Relaxed crystal structures

Tm4RhIn (F-43m), relaxed in r2SCAN:
{"group": "F-43m", "cell": {"a": 13.393}, "sites": [["Tm", "16e", 0.0991, 0.0991, 0.0991], ["Tm", "24f", 0.3116, 0, 0], ["Tm", "24g", 0.5611, 0.25, 0.25], ["Rh", "16e", 0.8923, 0.8923, 0.8923], ["In", "16e", 0.3332, 0.3332, 0.3332]]}

Nb6RhIn (Pm-3), relaxed in r2SCAN:
{"group": "Pm-3", "cell": {"a": 5.224}, "sites": [["Rh", "1a", 0, 0, 0], ["In", "1b", 0.5, 0.5, 0.5], ["Nb", "6f", 0.2412, 0, 0.5]]}

Ti6RhIn (Pm-3), relaxed in r2SCAN:
{"group": "Pm-3", "cell": {"a": 5.128}, "sites": [["Rh", "1a", 0, 0, 0], ["In", "1b", 0.5, 0.5, 0.5], ["Ti", "6f", 0.2438, 0, 0.5]]}

Zr4RhIn (P4/mmm), relaxed in r2SCAN:
{"group": "P4/mmm", "cell": {"a": 4.486, "c": 12.372}, "sites": [["Zr", "2f", 0, 0.5, 0], ["Zr", "2h", 0.5, 0.5, 0.1818], ["Zr", "4i", 0, 0.5, 0.3603], ["In", "2g", 0, 0, 0.1823], ["Rh", "1b", 0, 0, 0.5], ["Rh", "1d", 0.5, 0.5, 0.5]]}

Sc2Zr2RhIn (P4/mmm), relaxed in r2SCAN:
{"group": "P4/mmm", "cell": {"a": 4.516, "c": 12.125}, "sites": [["Zr", "2f", 0, 0.5, 0], ["Zr", "2h", 0.5, 0.5, 0.175], ["Sc", "4i", 0, 0.5, 0.3675], ["In", "2g", 0, 0, 0.1854], ["Rh", "1b", 0, 0, 0.5], ["Rh", "1d", 0.5, 0.5, 0.5]]}

Zr5CoRhIn (P4/mmm), relaxed in r2SCAN:
{"group": "P4/mmm", "cell": {"a": 4.476, "c": 7.892}, "sites": [["In", "1a", 0, 0, 0], ["Zr", "1c", 0.5, 0.5, 0], ["Zr", "4i", 0, 0.5, 0.2852], ["Co", "1b", 0, 0, 0.5], ["Rh", "1d", 0.5, 0.5, 0.5]]}

Zr7RhIn2 (P4/mmm), relaxed in r2SCAN:
{"group": "P4/mmm", "cell": {"a": 4.474, "c": 21.335}, "sites": [["Zr", "2f", 0, 0.5, 0], ["Zr", "2h", 0.5, 0.5, 0.1048], ["In", "2g", 0, 0, 0.1048], ["Zr", "4i", 0, 0.5, 0.2088], ["Zr", "2h", 0.5, 0.5, 0.3149], ["In", "2g", 0, 0, 0.3153], ["Zr", "4i", 0, 0.5, 0.4186], ["Rh", "1b", 0, 0, 0.5], ["Rh", "1d", 0.5, 0.5, 0.5]]}

Zr7RhInAl (P4/mmm), relaxed in r2SCAN:
{"group": "P4/mmm", "cell": {"a": 4.432, "c": 21.208}, "sites": [["Zr", "2f", 0, 0.5, 0], ["Zr", "2h", 0.5, 0.5, 0.102], ["Al", "2g", 0, 0, 0.1026], ["Zr", "4i", 0, 0.5, 0.2027], ["Zr", "2h", 0.5, 0.5, 0.3118], ["In", "2g", 0, 0, 0.3119], ["Zr", "4i", 0, 0.5, 0.417], ["Rh", "1b", 0, 0, 0.5], ["Rh", "1d", 0.5, 0.5, 0.5]]}

Zr7RhInSn (P4/mmm), relaxed in PBEsol:
{"group": "P4/mmm", "cell": {"a": 4.419, "c": 21.091}, "sites": [["Zr", "2f", 0, 0.5, 0], ["Zr", "2h", 0.5, 0.5, 0.1051], ["Sn", "2g", 0, 0, 0.104], ["Zr", "4i", 0, 0.5, 0.2078], ["Zr", "2h", 0.5, 0.5, 0.3142], ["In", "2g", 0, 0, 0.3142], ["Zr", "4i", 0, 0.5, 0.4177], ["Rh", "1b", 0, 0, 0.5], ["Rh", "1d", 0.5, 0.5, 0.5]]}

Zr7RhInAl (P4/mmm), relaxed in PBEsol:
{"group": "P4/mmm", "cell": {"a": 4.381, "c": 20.977}, "sites": [["Zr", "2f", 0, 0.5, 0], ["Zr", "2h", 0.5, 0.5, 0.102], ["Al", "2g", 0, 0, 0.1025], ["Zr", "4i", 0, 0.5, 0.2028], ["Zr", "2h", 0.5, 0.5, 0.3111], ["In", "2g", 0, 0, 0.3113], ["Zr", "4i", 0, 0.5, 0.4164], ["Rh", "1b", 0, 0, 0.5], ["Rh", "1d", 0.5, 0.5, 0.5]]}

Zr7RhCdIn (P4/mmm), relaxed in PBEsol:
{"group": "P4/mmm", "cell": {"a": 4.42, "c": 20.988}, "sites": [["Zr", "2f", 0, 0.5, 0], ["Zr", "2h", 0.5, 0.5, 0.1041], ["Cd", "2g", 0, 0, 0.1039], ["Zr", "4i", 0, 0.5, 0.2082], ["Zr", "2h", 0.5, 0.5, 0.3133], ["In", "2g", 0, 0, 0.3134], ["Zr", "4i", 0, 0.5, 0.4177], ["Rh", "1b", 0, 0, 0.5], ["Rh", "1d", 0.5, 0.5, 0.5]]}

Zr7RhCdIn (P4/mmm), relaxed in r2SCAN:
{"group": "P4/mmm", "cell": {"a": 4.474, "c": 21.246}, "sites": [["Zr", "2f", 0, 0.5, 0], ["Zr", "2h", 0.5, 0.5, 0.1045], ["Cd", "2g", 0, 0, 0.1041], ["Zr", "4i", 0, 0.5, 0.2087], ["Zr", "2h", 0.5, 0.5, 0.3142], ["In", "2g", 0, 0, 0.3144], ["Zr", "4i", 0, 0.5, 0.4184], ["Rh", "1b", 0, 0, 0.5], ["Rh", "1d", 0.5, 0.5, 0.5]]}

Zr7RhInAl (P4mm), relaxed in r2SCAN:
{"group": "P4mm", "cell": {"a": 3.297, "c": 19.617}, "sites": [["Rh", "1a", 0, 0, 0], ["Zr", "1b", 0.5, 0.5, 0.083], ["Zr", "1a", 0, 0, 0.1903], ["In", "1b", 0.5, 0.5, 0.2967], ["Zr", "1a", 0, 0, 0.4028], ["Zr", "1b", 0.5, 0.5, 0.5135], ["Zr", "1a", 0, 0, 0.6226], ["Al", "1b", 0.5, 0.5, 0.7162], ["Zr", "1a", 0, 0, 0.8106], ["Zr", "1b", 0.5, 0.5, 0.9161]]}

Zr7RhInAl (P4/mmm), relaxed in r2SCAN:
{"group": "P4/mmm", "cell": {"a": 4.538, "c": 20.466}, "sites": [["Al", "1a", 0, 0, 0], ["Al", "1c", 0.5, 0.5, 0], ["Zr", "4i", 0, 0.5, 0.0944], ["In", "2g", 0, 0, 0.2022], ["Zr", "2h", 0.5, 0.5, 0.2003], ["Zr", "4i", 0, 0.5, 0.3118], ["Zr", "2g", 0, 0, 0.4186], ["Zr", "2h", 0.5, 0.5, 0.4171], ["Rh", "2e", 0, 0.5, 0.5]]}
